Relaxed point defects in AlInAs2 (Pna21)

Each is one defect in a periodic cell, named by the atoms that it adds and removes. Nearby atoms may have rearranged, and its site needn't be the most stable one. Unless it was free, the lattice is the bulk crystal's, which may come from another functional.

One As vacancy (Al12As23In12, charge +3), relaxed in r2SCAN:
47
Lattice="-7.1747 0 6.8288 0 -8.308 6.8288 7.1747 8.308 6.8288" pbc="T T T"
As 0.411 0.955 2.42
Al -0.595 -1.065 3.36
As -0.447 -0.985 5.819
As 3.039 5.095 5.859
As -0.659 3.108 6.008
As -0.655 -5.268 6.062
As -4.248 1.094 6.113
In -2.929 -1.118 6.779
In 0.623 -3.143 6.89
Al 0.03 1.038 6.963
Al 4.459 3.565 6.999
As -3.047 3.267 9.242
As -3.11 -5.126 9.267
As 0.501 0.959 9.309
As 4.111 3.216 9.33
As -2.872 -1.21 9.449
As -6.518 -3.013 9.461
As 0.658 -3.008 9.503
As 4.262 -1.166 9.52
As 0.666 5.308 9.516
As 4.245 7.167 9.474
In -4.217 0.984 9.563
In -0.666 -5.164 10.196
Al -4.189 -3.145 10.172
Al 2.98 -3.134 10.238
Al -0.567 -1.043 10.241
In 2.976 1.018 10.219
In -0.619 3.148 10.248
Al 3.008 5.203 10.24
In -4.216 -7.299 10.269
In 6.59 3.125 10.269
As -4.152 -3.263 12.629
As -0.474 -0.893 12.692
As 3.093 5.046 12.677
As -0.528 7.363 12.703
As 2.909 1.143 12.856
As -0.601 3.035 12.872
Al -6.629 -7.261 13.617
Al -3.013 -5.201 13.596
Al 4.183 3.087 13.641
In 0.647 -3.083 13.738
In 4.207 -0.993 13.669
Al 0.608 1.067 13.714
In 0.675 5.241 13.659
In -2.707 -1.489 13.795
As 0.51 0.944 16.143
Al -0.562 -1.033 17.094

One As vacancy (Al12As23In12, charge -3), loosely relaxed in r2SCAN:
47
Lattice="-7.1747 0 6.8288 0 -8.308 6.8288 7.1747 8.308 6.8288" pbc="T T T"
As 0.536 0.914 2.392
Al -0.548 -1.034 3.412
As -0.303 -0.753 5.871
As 3.117 4.898 5.859
As -0.627 -5.261 6.035
As -4.234 1.193 6.025
As -0.661 3.006 6.02
In 0.692 -3.044 6.771
Al 1.124 1.425 6.756
Al 3.542 2.558 6.831
In -2.824 -0.933 6.861
As 0.562 0.913 9.205
As 4.048 3.142 9.247
As -3.113 3.151 9.247
As -3.082 -5.088 9.272
As 0.685 -3.034 9.442
As -6.508 -3.038 9.457
As 4.251 -1.17 9.467
As -2.947 -1.042 9.496
As 0.658 5.24 9.456
As 4.264 7.12 9.489
In -4.218 -7.297 10.211
In -0.598 -5.225 10.2
Al 3.049 -3.159 10.225
Al -4.134 -3.075 10.228
Al -0.581 -1.054 10.208
In -0.655 3.036 10.237
In 6.515 3.086 10.201
Al 2.997 5.123 10.234
In 2.962 0.971 10.317
In -4.332 1.12 10.747
As -4.016 -3.035 12.688
As -0.516 -0.967 12.673
As 3.101 5.124 12.706
As -0.493 7.328 12.686
As -0.881 2.898 12.901
As 2.954 1.115 12.961
Al -6.583 -7.274 13.626
Al -3.014 -5.084 13.617
In 0.641 -3.132 13.587
In 4.211 -1.158 13.639
In -3.074 -0.438 13.597
Al 0.56 1.02 13.592
Al 4.199 3.128 13.642
In 0.557 5.067 13.624
As 0.498 0.895 16.081
Al -0.609 -1.104 17.049

One As vacancy (Al12As23In12, charge +1), relaxed in r2SCAN:
47
Lattice="-7.1747 0 6.8288 0 -8.308 6.8288 7.1747 8.308 6.8288" pbc="T T T"
Al -0.602 -1.266 3.586
As 3.084 5.115 5.845
As -0.668 -5.214 6.021
As -0.497 -0.943 5.981
As 2.884 1.168 6.026
As -4.19 1.139 6.067
As -0.65 2.991 6.07
Al 4.144 3.127 6.788
In 0.695 -3.114 6.906
In -2.977 -1.074 6.893
Al 0.606 1.075 6.914
As -2.856 -5.133 9.317
As 0.502 0.923 9.347
As -3.17 3.213 9.286
As 4.076 3.218 9.258
As -6.391 -3.022 9.439
As 0.587 -3.05 9.543
As 4.24 -1.102 9.452
As -3.084 -0.997 9.524
As 0.665 5.284 9.463
As 4.318 7.188 9.477
In -4.163 -7.237 10.217
In -0.31 -5.48 10.243
Al -4.044 -3.136 10.247
Al 2.975 -3.063 10.209
In -4.712 1.173 10.186
In -0.691 3.097 10.245
In 6.535 3.151 10.173
Al 3.017 5.182 10.234
Al -0.7 -1.009 10.27
In 2.961 1.043 10.279
As -4.068 -3.205 12.697
As -0.52 -0.935 12.721
As 3.116 5.069 12.692
As -0.535 7.325 12.664
As 2.923 1.156 12.92
As -0.674 3.031 12.893
Al -6.571 -7.222 13.081
In 0.629 -3.127 13.636
In -2.978 -0.985 13.638
Al 0.574 1.057 13.643
In 0.66 5.175 13.616
Al -2.989 -5.157 13.665
In 4.193 -1.026 13.657
Al 4.183 3.095 13.685
As 0.538 0.956 16.114
Al -0.594 -1.054 17.013

One As vacancy (Al12As23In12, charge -1), relaxed in r2SCAN:
47
Lattice="-7.1747 0 6.8288 0 -8.308 6.8288 7.1747 8.308 6.8288" pbc="T T T"
As 0.38 0.907 2.387
Al -0.658 -1.083 3.366
As -0.555 -0.982 5.839
As 3.113 4.779 5.889
As -0.712 3.031 6.021
As -0.619 -5.254 6.054
Al 0.684 1.048 6.459
In 0.736 -3.092 6.808
In -2.996 -0.906 6.936
Al 4.308 2.689 6.878
As 0.63 0.92 9.043
As -3.15 -5.034 9.278
As 4.1 3.163 9.304
As -3.183 3.066 9.35
As 0.635 5.246 9.44
As -6.507 -3.021 9.477
As 0.653 -3.031 9.465
As 4.256 -1.19 9.479
As 4.184 7.135 9.451
As -3 -0.946 9.601
In -0.638 3.02 10.122
In -4.241 -7.267 10.21
In -0.693 -5.197 10.193
Al 3.022 -3.186 10.246
Al -0.561 -0.994 10.15
In 6.566 3.095 10.239
Al 2.973 5.149 10.223
Al -4.148 -3.022 10.299
In 2.985 0.97 10.295
In -4.6 1.087 10.767
As -0.425 -0.928 12.63
As 3.131 5.128 12.692
As -0.493 7.317 12.677
As -3.949 -2.918 12.771
As -0.558 2.972 12.807
As -4.293 -7.074 12.856
As 3.033 1.082 12.934
Al -6.629 -7.271 13.622
In 0.644 -3.141 13.605
In 4.226 -1.225 13.626
Al 0.685 1.015 13.607
Al 4.21 3.14 13.65
Al -3.065 -5.084 13.695
In -2.87 -0.328 13.705
In 0.673 5.165 13.654
As 0.487 0.907 16.074
Al -0.596 -1.092 17.047

One As vacancy (Al12As23In12, charge -2, atomic moments summing to 0.4 μB), loosely relaxed in r2SCAN:
47
Lattice="-7.1747 0 6.8288 0 -8.308 6.8288 7.1747 8.308 6.8288" pbc="T T T"
As 0.483 0.93 2.391
Al -0.576 -1.04 3.393
As -0.358 -0.812 5.86
As 3.093 4.815 5.872
As -0.629 -5.25 6.03
As -0.651 3.015 6.022
Al 1.014 1.264 6.642
In 0.711 -3.06 6.782
Al 3.788 2.458 6.776
In -2.878 -0.914 6.88
As 0.588 0.924 9.162
As 4.043 3.127 9.224
As -3.107 -5.056 9.283
As -3.117 3.158 9.258
As 0.663 -3.023 9.445
As -6.512 -3.029 9.462
As 4.248 -1.176 9.524
As -2.972 -0.988 9.535
As 0.65 5.252 9.456
As 4.238 7.123 9.487
In -4.231 -7.283 10.203
In -0.635 -5.202 10.204
Al 3.021 -3.171 10.243
Al -0.58 -1.022 10.186
In -0.642 3.04 10.202
In 6.508 3.093 10.197
Al 2.991 5.117 10.219
Al -4.144 -3.039 10.254
In 2.961 0.984 10.335
In -4.405 1.176 10.691
As -3.978 -2.978 12.722
As -0.486 -0.948 12.66
As 3.109 5.12 12.697
As -0.498 7.331 12.693
As -4.254 -7.093 12.847
As -0.808 2.909 12.867
As 2.98 1.095 12.973
Al -6.598 -7.26 13.621
Al -3.011 -5.084 13.629
In 0.637 -3.129 13.604
In 4.211 -1.211 13.642
Al 0.597 1.027 13.602
In 0.584 5.098 13.63
In -2.968 -0.467 13.715
Al 4.202 3.133 13.654
As 0.486 0.905 16.082
Al -0.597 -1.092 17.061

One Al vacancy (Al11As24In12, charge -3), loosely relaxed in r2SCAN:
47
Lattice="-7.1747 0 6.8288 0 -8.308 6.8288 7.1747 8.308 6.8288" pbc="T T T"
As 0.488 0.906 2.187
Al -0.533 -0.97 3.394
As 3.105 5.105 5.849
As -0.491 -0.95 5.875
As -0.561 -5.504 6.142
As 2.93 1.145 6.057
As -0.632 3.014 6.052
In 0.544 -3.223 6.775
In -2.992 -0.903 6.772
Al 0.592 1.031 6.824
Al 4.178 3.117 6.816
As -3.077 -5.097 9.259
As 0.51 0.92 9.289
As -3.097 3.184 9.255
As 4.101 3.213 9.282
As 0.647 -3.053 9.465
As -6.528 -3.015 9.467
As 4.254 -1.151 9.465
As -2.924 -1.123 9.461
As 0.658 5.281 9.482
As 4.263 7.178 9.47
In -0.584 -5.329 10.201
Al -4.166 -3.121 10.204
Al 2.994 -3.139 10.205
Al -0.59 -1.082 10.227
In -4.36 1.007 10.204
In -0.653 3.099 10.247
Al 3.019 5.201 10.245
In -4.206 -7.262 10.344
In 2.966 1.026 10.265
In 6.558 3.122 10.366
As -4.1 -3.241 12.678
As -0.493 -0.947 12.696
As 3.077 5.122 12.701
As 2.938 1.158 12.909
As -0.647 3.02 12.897
As -4.452 -7.129 12.966
Al -3.012 -5.277 13.581
In -2.97 -1.059 13.64
In 4.34 -1.017 13.625
Al 4.264 3.16 13.598
In 0.567 5.292 13.614
In 0.651 -3.131 13.661
Al 0.6 1.044 13.677
As 0.499 0.926 16.121
Al -0.588 -1.063 17.16
As -0.399 -0.749 19.58

One Al vacancy (Al11As24In12, charge -2, atomic moments summing to 0.5 μB), relaxed in r2SCAN:
47
Lattice="-7.1747 0 6.8288 0 -8.308 6.8288 7.1747 8.308 6.8288" pbc="T T T"
As 0.495 0.888 2.192
Al -0.534 -0.961 3.414
As -0.506 -0.976 5.894
As 3.104 5.106 5.854
As -0.608 -5.444 6.079
As 2.927 1.152 6.058
As -0.629 3.017 6.055
In 0.598 -3.22 6.812
In -3 -0.908 6.795
Al 0.588 1.027 6.824
Al 4.177 3.122 6.816
As -3.063 -5.106 9.272
As 0.496 0.92 9.287
As -3.108 3.179 9.257
As 4.091 3.219 9.281
As 0.645 -3.074 9.483
As -6.517 -3.004 9.469
As -2.933 -1.12 9.463
As 4.245 -1.149 9.462
As 0.66 5.288 9.491
As 4.275 7.181 9.467
In -0.569 -5.354 10.213
Al -4.155 -3.122 10.206
Al 2.998 -3.143 10.214
Al -0.595 -1.088 10.221
In -4.368 1.009 10.214
In -0.66 3.106 10.244
Al 3.02 5.214 10.24
In -4.198 -7.267 10.337
In 2.956 1.027 10.255
In 6.56 3.121 10.298
As -4.087 -3.238 12.676
As -0.505 -0.95 12.69
As 3.104 5.123 12.699
As -4.428 -7.112 12.947
As 2.927 1.138 12.905
As -0.644 3.034 12.899
Al -3.004 -5.259 13.597
In -2.975 -1.041 13.643
In 4.338 -1.028 13.626
Al 4.214 3.118 13.634
In 0.609 5.286 13.632
In 0.651 -3.126 13.667
Al 0.587 1.041 13.669
As 0.514 0.922 16.116
Al -0.601 -1.051 17.131
As -0.406 -0.763 19.554

One In vacancy (Al12As24In11, charge -3), relaxed in r2SCAN:
47
Lattice="-7.1747 0 6.8288 0 -8.308 6.8288 7.1747 8.308 6.8288" pbc="T T T"
As 0.77 0.891 2.511
Al -0.542 -0.959 3.361
As 2.899 1.178 5.821
As 3.099 5.078 5.827
As -0.521 -0.906 5.857
As -0.664 3.001 6.029
As -0.647 -5.288 6.062
As -4.253 1.174 6.085
In 0.648 -3.078 6.82
Al 0.684 1.063 6.809
Al 4.1 3.029 6.801
In -2.933 -0.996 6.987
As -3.059 -5.097 9.288
As 0.468 0.919 9.278
As -3.23 3.017 9.324
As 4.086 3.223 9.28
As -6.489 -3.002 9.484
As 0.684 -3.035 9.48
As 4.251 -1.133 9.455
As 0.654 5.257 9.465
As 4.253 7.161 9.476
As -3.034 -0.942 9.59
In -0.532 -5.324 10.172
Al 3.075 -3.198 10.152
Al -4.078 -3.041 10.188
Al -0.68 -1.102 10.178
In 2.924 1.023 10.216
In -0.783 3.094 10.174
In 6.557 3.128 10.24
Al 2.995 5.19 10.245
In -4.202 -7.269 10.275
As -4.066 -3.192 12.666
As -0.53 -0.949 12.673
As 3.097 5.128 12.707
As -0.497 7.377 12.685
As 2.92 1.157 12.884
As -0.689 3.021 12.866
In 0.624 -3.131 13.62
In -3.04 -0.904 13.605
Al 0.561 1.041 13.616
Al -2.992 -5.139 13.735
In 4.212 -1.047 13.65
Al 4.176 3.134 13.655
In 0.622 5.176 13.663
Al -6.597 -7.268 13.756
As 0.512 0.932 16.092
Al -0.585 -1.064 17.042

One In vacancy (Al12As24In11, charge -2, atomic moments summing to 0.5 μB), relaxed in r2SCAN:
47
Lattice="-7.1747 0 6.8288 0 -8.308 6.8288 7.1747 8.308 6.8288" pbc="T T T"
As 0.627 0.919 2.445
Al -0.497 -1.049 3.418
As 2.897 1.175 5.797
As 3.096 5.083 5.839
As -0.505 -0.914 5.886
As -0.639 -5.283 6.059
As -4.212 1.161 6.063
As -0.656 3.006 6.073
In 0.661 -3.089 6.829
Al 0.694 1.06 6.819
Al 4.091 3.026 6.797
In -2.937 -1.022 6.967
As -3.02 -5.117 9.286
As 0.459 0.932 9.28
As -3.255 3.057 9.316
As 4.085 3.212 9.275
As -6.468 -3.056 9.476
As 0.665 -2.984 9.485
As 4.252 -1.121 9.454
As 0.655 5.26 9.47
As 4.302 7.163 9.471
As -3.084 -0.953 9.566
In -0.527 -5.226 10.246
Al 3.056 -3.16 10.174
Al -4.071 -3.071 10.195
Al -0.713 -1.051 10.197
In 2.917 1.026 10.228
In -0.789 3.091 10.194
In 6.549 3.099 10.236
Al 3.011 5.181 10.243
In -4.187 -7.282 10.256
As -4.062 -3.186 12.668
As -0.542 -0.943 12.678
As 3.104 5.111 12.702
As -0.494 7.365 12.685
As 2.917 1.154 12.89
As -0.697 3.019 12.869
In 0.627 -3.111 13.631
In 4.216 -1.044 13.646
In -3.046 -0.895 13.611
Al 0.558 1.043 13.614
Al -6.558 -7.267 13.655
Al -3.006 -5.135 13.723
Al 4.186 3.12 13.65
In 0.628 5.164 13.651
As 0.526 0.924 16.089
Al -0.583 -1.062 17.041

One interstitial As atom (Al12As25In12, charge +1), loosely relaxed in r2SCAN:
49
Lattice="-7.1747 0 6.8288 0 -8.308 6.8288 7.1747 8.308 6.8288" pbc="T T T"
As 0.486 0.857 2.445
Al -0.624 -1.14 3.317
As -0.542 -1.094 5.75
As 3.101 5.165 5.868
As 3.032 1.198 5.973
As -0.679 -5.317 6.063
As -4.267 1.201 6.058
As -0.609 2.998 6.252
Al 0.733 0.8 6.538
In -2.959 -0.965 6.794
Al 4.183 3.192 6.799
In 0.616 -3.185 6.885
As -0.947 1.466 8.433
As 1.044 0.153 8.926
As -3.131 -5.067 9.32
As 4.098 3.306 9.252
As -3.315 3.414 9.272
As -6.515 -3.062 9.416
As -2.969 -1.072 9.439
As 4.234 -1.079 9.504
As 0.664 5.373 9.487
As 4.204 7.22 9.459
As 0.526 -3.15 9.571
In -4.287 -7.246 10.238
Al -4.202 -3.068 10.245
Al -0.661 -1.166 10.238
In -4.232 1.12 10.177
In -0.844 3.394 10.242
Al 3.002 5.237 10.247
In -0.707 -5.372 10.289
Al 2.863 -2.968 10.274
In 3.043 1.168 10.307
In 6.542 3.122 10.252
As -4.11 -3.135 12.697
As -0.512 -0.94 12.672
As 3.102 5.127 12.69
As -0.504 7.363 12.701
As -0.663 3.023 12.837
As 2.911 1.206 12.924
Al -6.602 -7.269 13.648
Al 0.568 1.053 13.615
In 0.646 5.174 13.613
Al -3.074 -5.113 13.664
In 0.689 -3.054 13.697
In -2.949 -0.991 13.695
In 4.223 -0.966 13.659
Al 4.173 3.165 13.68
As 0.456 0.96 16.069
Al -0.609 -1 17.077

One interstitial As atom (Al12As25In12, charge +3), loosely relaxed in r2SCAN:
49
Lattice="-7.1747 0 6.8288 0 -8.308 6.8288 7.1747 8.308 6.8288" pbc="T T T"
As 0.446 0.922 2.455
Al -0.615 -1.046 3.446
As -0.515 -0.938 5.911
As 3.109 5.081 5.911
As -0.654 -5.279 6.072
As -4.258 1.142 6.094
As 2.976 1.141 6.104
As -0.643 3.035 6.111
In -3.048 -1.187 6.673
In 0.619 -3.129 6.847
Al 0.656 1.038 6.783
Al 4.192 3.118 6.843
As -1.89 1.108 8.273
As -3.086 -5.067 9.293
As 0.482 0.938 9.281
As -3.031 3.178 9.265
As 4.084 3.237 9.285
As -2.87 -1.08 9.427
As 0.682 -3.096 9.494
As -6.567 -3.007 9.496
As 4.246 -1.165 9.466
As 0.672 5.348 9.476
As 4.241 7.185 9.518
In -4.24 -7.262 10.239
Al -4.26 -3.158 10.223
Al 2.998 5.208 10.236
In -0.661 -5.233 10.277
Al 2.965 -3.037 10.338
Al -0.52 -1.137 10.291
In -4.365 1.029 10.337
In 6.544 3.104 10.269
In 3.138 1.059 10.355
In -0.522 3.23 10.381
As -4.113 -3.135 12.657
As -0.482 -0.949 12.716
As 2.999 4.969 12.674
As -0.51 7.379 12.721
As 2.93 1.119 12.957
As -0.651 3.008 12.964
Al -3.05 -5.107 13.546
Al -6.608 -7.254 13.664
In 0.657 -3.102 13.685
In -2.914 -1.032 13.663
In 4.241 -1.04 13.713
Al 0.596 1.032 13.681
Al 4.198 3.093 13.671
In 0.58 5.212 13.696
As 0.488 0.942 16.125
Al -0.593 -1.024 17.105

One interstitial As atom (Al12As25In12, charge -1), loosely relaxed in r2SCAN:
49
Lattice="-7.1747 0 6.8288 0 -8.308 6.8288 7.1747 8.308 6.8288" pbc="T T T"
As 0.49 0.88 2.458
Al -0.622 -1.078 3.411
As -0.553 -0.94 5.846
As 3.055 5.146 5.846
As 2.887 1.212 5.984
As -0.694 -5.273 6.091
As -4.27 1.176 6.102
As -0.672 3.048 6.052
Al 0.543 1.045 6.846
Al 4.135 3.151 6.783
In 0.588 -3.081 6.902
In -2.973 -1.007 6.884
As 1.335 -0.019 8.94
As -0.884 1.15 9.005
As -3.167 -5.133 9.316
As 4.088 3.272 9.257
As -3.248 3.362 9.286
As 0.689 5.333 9.439
As -6.593 -3.059 9.495
As 0.462 -3.097 9.548
As -3.07 -1.278 9.51
As 4.305 -1.166 9.492
As 4.221 7.175 9.481
In -0.699 -5.305 10.25
Al 2.831 -3.012 10.225
Al -0.702 -1.012 10.215
In -4.168 1.038 10.187
In -4.27 -7.299 10.281
Al -4.295 -3.204 10.288
In 3.124 1.105 10.339
In 6.504 3.101 10.278
In -0.774 3.346 10.298
Al 2.997 5.198 10.253
As -4.136 -3.186 12.735
As -0.551 -0.871 12.661
As 3.069 5.105 12.701
As -0.513 7.385 12.701
As 2.908 1.175 12.943
As -0.676 3.086 12.909
In 0.585 -3.065 13.602
Al 0.545 1.082 13.631
Al -6.618 -7.245 13.674
Al -3.007 -5.144 13.685
In -3.014 -0.951 13.666
In 4.206 -1.015 13.669
Al 4.141 3.142 13.693
In 0.627 5.221 13.689
As 0.467 0.95 16.099
Al -0.561 -1.054 17.066

One interstitial As atom (Al12As25In12, charge -3), relaxed in r2SCAN:
49
Lattice="-7.1747 0 6.8288 0 -8.308 6.8288 7.1747 8.308 6.8288" pbc="T T T"
As 0.485 0.849 2.381
Al -0.575 -1.088 3.341
As 3.08 5.124 5.711
As -0.496 -0.94 5.809
As -0.645 -5.332 6.021
As -0.617 3.016 6.035
As -4.193 1.247 6.053
As 2.945 1.097 6.165
Al 4.158 3.181 6.723
In 0.64 -3.133 6.77
In -2.939 -0.935 6.843
Al 0.59 1.047 6.799
As 0.335 1.017 9.241
As 4.14 3.315 9.199
As -3.015 -5.166 9.309
As 4.324 7.235 9.348
As -6.512 -3.09 9.408
As 0.745 -2.999 9.413
As -3.46 2.791 9.448
As -2.883 -1.311 9.463
As 0.956 5.271 9.617
As 4.002 -0.694 9.738
Al 3.194 -3.091 10.017
In -0.882 3.202 10.097
In -4.229 -7.334 10.231
In -0.506 -5.211 10.233
Al -4.179 -3.234 10.208
Al -0.537 -1.055 10.221
In 6.556 3 10.179
In 2.72 1.408 10.318
Al 3.24 5.291 10.258
In -4.34 0.638 10.404
As -4.1 -3.194 12.642
As -0.489 7.347 12.558
As -0.467 -0.918 12.663
As 3.193 5.149 12.714
As -0.675 3.053 12.785
As 2.879 1.293 12.957
In 4.209 -0.99 13.486
Al -6.539 -7.32 13.58
Al 0.548 1.091 13.614
In 0.656 5.198 13.561
Al 4.218 3.167 13.7
In 0.657 -3.108 13.772
Al -2.93 -5.037 13.877
In -2.902 -1.051 13.869
As -1.93 -3.148 15.306
As 0.485 0.812 16.053
Al -0.74 -1.242 16.863

One interstitial As atom (Al12As25In12, charge +2, atomic moments summing to 0.5 μB), loosely relaxed in r2SCAN:
49
Lattice="-7.1747 0 6.8288 0 -8.308 6.8288 7.1747 8.308 6.8288" pbc="T T T"
As 0.458 0.932 2.43
Al -0.592 -1.048 3.427
As -0.506 -0.952 5.878
As 3.096 5.099 5.903
As -0.663 -5.279 6.063
As -4.268 1.14 6.07
As 2.929 1.147 6.111
As -0.644 3.044 6.069
In -3.007 -1.109 6.715
In 0.632 -3.127 6.818
Al 0.578 1.045 6.797
Al 4.174 3.121 6.828
As -1.872 1.074 8.659
As -3.094 -5.108 9.282
As 0.581 0.929 9.3
As 4.095 3.243 9.279
As -3.051 3.288 9.29
As 4.24 -1.168 9.448
As 0.658 -3.078 9.467
As -6.549 -3.01 9.472
As -2.925 -1.178 9.467
As 0.694 5.359 9.454
As 4.255 7.181 9.507
In -4.25 -7.287 10.245
Al -4.261 -3.224 10.247
Al 3.017 5.211 10.239
In -0.658 -5.22 10.262
Al 2.943 -3.027 10.325
Al -0.545 -1.137 10.29
In -4.358 1.043 10.342
In 3.155 1.058 10.343
In 6.55 3.119 10.259
In -0.513 3.247 10.365
As -4.093 -3.209 12.677
As -0.504 -0.934 12.715
As 3.036 5.021 12.678
As -0.518 7.374 12.699
As 2.932 1.129 12.943
As -0.657 3.021 12.948
Al -6.604 -7.256 13.632
Al -3.001 -5.183 13.6
In -2.957 -1.043 13.635
In 0.637 -3.106 13.654
In 4.237 -1.035 13.705
Al 0.59 1.043 13.662
Al 4.183 3.109 13.659
In 0.608 5.215 13.672
As 0.479 0.945 16.107
Al -0.596 -1.029 17.079

One interstitial As atom (Al12As25In12, charge -2, atomic moments summing to 0.5 μB), loosely relaxed in r2SCAN:
49
Lattice="-7.1747 0 6.8288 0 -8.308 6.8288 7.1747 8.308 6.8288" pbc="T T T"
As 0.539 0.872 2.399
Al -0.556 -1.073 3.345
As 3.08 5.128 5.738
As -0.498 -0.94 5.81
As -0.648 -5.329 6.021
As -4.204 1.233 6.045
As -0.641 3.019 6.039
As 2.929 1.125 6.132
Al 4.163 3.18 6.726
In 0.632 -3.131 6.772
In -2.945 -0.952 6.815
Al 0.573 1.049 6.797
As 0.365 0.995 9.243
As 4.149 3.338 9.191
As -3.017 -5.166 9.29
As -6.508 -3.085 9.417
As 0.737 -3.011 9.417
As -2.857 -1.336 9.434
As -3.398 2.837 9.426
As 4.33 7.238 9.368
As 0.894 5.269 9.575
As 4.053 -0.703 9.729
Al 3.141 -3.072 10.069
In -4.218 -7.321 10.229
In -0.52 -5.213 10.231
Al -4.176 -3.235 10.193
Al -0.532 -1.072 10.23
In 6.564 3.009 10.187
In -0.807 3.174 10.161
Al 3.203 5.292 10.241
In 2.756 1.421 10.277
In -4.255 0.633 10.375
As -4.109 -3.184 12.631
As -0.482 7.346 12.598
As -0.498 -0.936 12.681
As 3.17 5.134 12.694
As -0.667 3.036 12.82
As 2.885 1.259 12.92
In 4.217 -0.995 13.519
Al -6.541 -7.306 13.594
Al 0.558 1.063 13.625
In 0.658 5.191 13.583
In 0.643 -3.122 13.737
Al 4.208 3.152 13.676
Al -2.967 -5.051 13.816
In -2.949 -1.018 13.816
As -2.069 -3.147 15.375
As 0.501 0.823 16.065
Al -0.709 -1.203 16.93

One interstitial Al atom (Al13As24In12, charge +3), loosely relaxed in r2SCAN:
49
Lattice="-7.1747 0 6.8288 0 -8.308 6.8288 7.1747 8.308 6.8288" pbc="T T T"
As 0.497 0.928 2.424
Al -0.596 -1.034 3.385
As -0.502 -0.95 5.832
As 3.135 5.082 5.794
As -0.667 -5.311 6.018
As -4.239 1.119 6.017
As 2.944 1.088 6.045
As -0.628 3.005 6.013
In 0.635 -3.132 6.76
In -2.928 -1.023 6.807
Al 0.604 1.019 6.766
Al 4.127 3.049 6.833
As 0.564 0.861 9.226
As -3.122 3.153 9.238
As -3.096 -5.101 9.255
As 4.079 3.182 9.26
As 0.6 -3.032 9.402
As -2.932 -1.164 9.432
As -6.514 -3 9.507
As 4.279 -1.244 9.505
As 0.654 5.312 9.464
As 4.23 7.155 9.482
Al 2.894 -3.203 10.125
In -0.612 3.014 10.057
In -4.217 -7.266 10.21
In -0.651 -5.207 10.189
Al -4.155 -3.131 10.216
Al -0.621 -1.072 10.184
In -4.229 0.954 10.231
In 2.995 0.99 10.232
In 6.522 3.151 10.225
Al 3.008 5.156 10.204
Al -1.73 5.292 11.699
As -0.517 -0.887 12.641
As 3.146 5.099 12.644
As -0.559 7.325 12.624
As -4.081 -3.248 12.664
As 2.903 1.219 12.84
As -0.706 3.162 12.808
Al -2.993 -5.214 13.595
In 0.47 -3.078 13.646
In -2.953 -1.098 13.638
Al 0.587 1.08 13.571
Al 4.196 3.136 13.646
Al -6.535 -7.195 13.66
In 4.117 -0.909 13.73
In 0.8 5.226 13.745
As 0.515 1.042 16.011
Al -0.511 -0.929 16.933

One interstitial Al atom (Al13As24In12, charge +1), loosely relaxed in r2SCAN:
49
Lattice="-7.1747 0 6.8288 0 -8.308 6.8288 7.1747 8.308 6.8288" pbc="T T T"
As 0.495 0.919 2.433
Al -0.603 -1.055 3.372
As -0.517 -0.949 5.819
As 3.09 5.125 5.827
As -0.664 -5.29 6.024
As -4.259 1.149 6.041
As 2.909 1.157 6.015
As -0.67 3.01 6.046
Al 0.576 1.026 6.744
In 0.617 -3.117 6.794
In -2.948 -1.009 6.809
Al 4.145 3.098 6.799
As 0.572 0.771 9.189
As -3.083 3.2 9.245
As 4.075 3.232 9.244
As -3.083 -5.081 9.259
As 0.641 -3.068 9.44
As -2.928 -1.143 9.448
As 4.266 -1.122 9.43
As -6.524 -3.028 9.478
As 0.623 5.258 9.493
As 4.22 7.19 9.48
In -0.559 2.909 10.062
In -4.218 -7.24 10.234
In -0.639 -5.231 10.233
Al -4.172 -3.116 10.217
Al 2.979 -3.109 10.165
Al -0.601 -1.116 10.216
In -4.226 1.015 10.205
In 2.988 1.038 10.212
In 6.525 3.112 10.219
Al 2.985 5.194 10.206
Al -1.696 5.176 11.52
As -4.097 -3.207 12.67
As -0.512 -0.927 12.664
As 3.119 5.109 12.656
As -0.519 7.371 12.675
As 2.914 1.199 12.841
As -0.665 3.041 12.81
Al -6.581 -7.225 13.65
Al -3.016 -5.188 13.604
In -2.972 -1.016 13.61
Al 0.59 1.039 13.608
Al 4.185 3.138 13.635
In 0.588 -3.11 13.666
In 4.172 -0.942 13.697
In 0.722 5.198 13.691
As 0.518 0.976 16.049
Al -0.556 -0.99 16.991

One interstitial Al atom (Al13As24In12, charge +2, atomic moments summing to 0.5 μB), loosely relaxed in r2SCAN:
49
Lattice="-7.1747 0 6.8288 0 -8.308 6.8288 7.1747 8.308 6.8288" pbc="T T T"
As 0.491 0.914 2.423
Al -0.605 -1.051 3.379
As -0.509 -0.957 5.826
As 3.122 5.116 5.813
As -0.667 -5.306 6.022
As -4.25 1.142 6.037
As 2.928 1.128 6.03
As -0.648 3.003 6.034
In 0.628 -3.132 6.778
In -2.936 -1.009 6.812
Al 0.592 1.016 6.751
Al 4.137 3.081 6.814
As 0.574 0.794 9.201
As -3.093 -5.084 9.259
As -3.097 3.194 9.256
As 4.071 3.219 9.25
As 0.612 -3.062 9.423
As -2.932 -1.145 9.445
As -6.522 -3.018 9.492
As 4.267 -1.169 9.463
As 0.628 5.273 9.489
As 4.219 7.182 9.481
Al 2.924 -3.139 10.149
In -0.574 2.928 10.06
In -4.22 -7.243 10.229
In -0.651 -5.233 10.214
Al -4.167 -3.117 10.219
Al -0.613 -1.104 10.205
In -4.232 0.996 10.218
In 2.995 1.023 10.221
In 6.517 3.132 10.224
Al 2.992 5.186 10.213
Al -1.696 5.216 11.559
As -0.54 7.335 12.646
As -4.087 -3.221 12.67
As -0.508 -0.914 12.656
As 3.133 5.111 12.656
As 2.912 1.213 12.84
As -0.684 3.095 12.804
Al -6.567 -7.227 13.645
Al -3.003 -5.191 13.61
In -2.959 -1.051 13.623
Al 0.591 1.059 13.585
Al 4.189 3.141 13.642
In 0.549 -3.102 13.653
In 4.152 -0.921 13.711
In 0.758 5.206 13.718
As 0.516 1.013 16.027
Al -0.535 -0.951 16.955
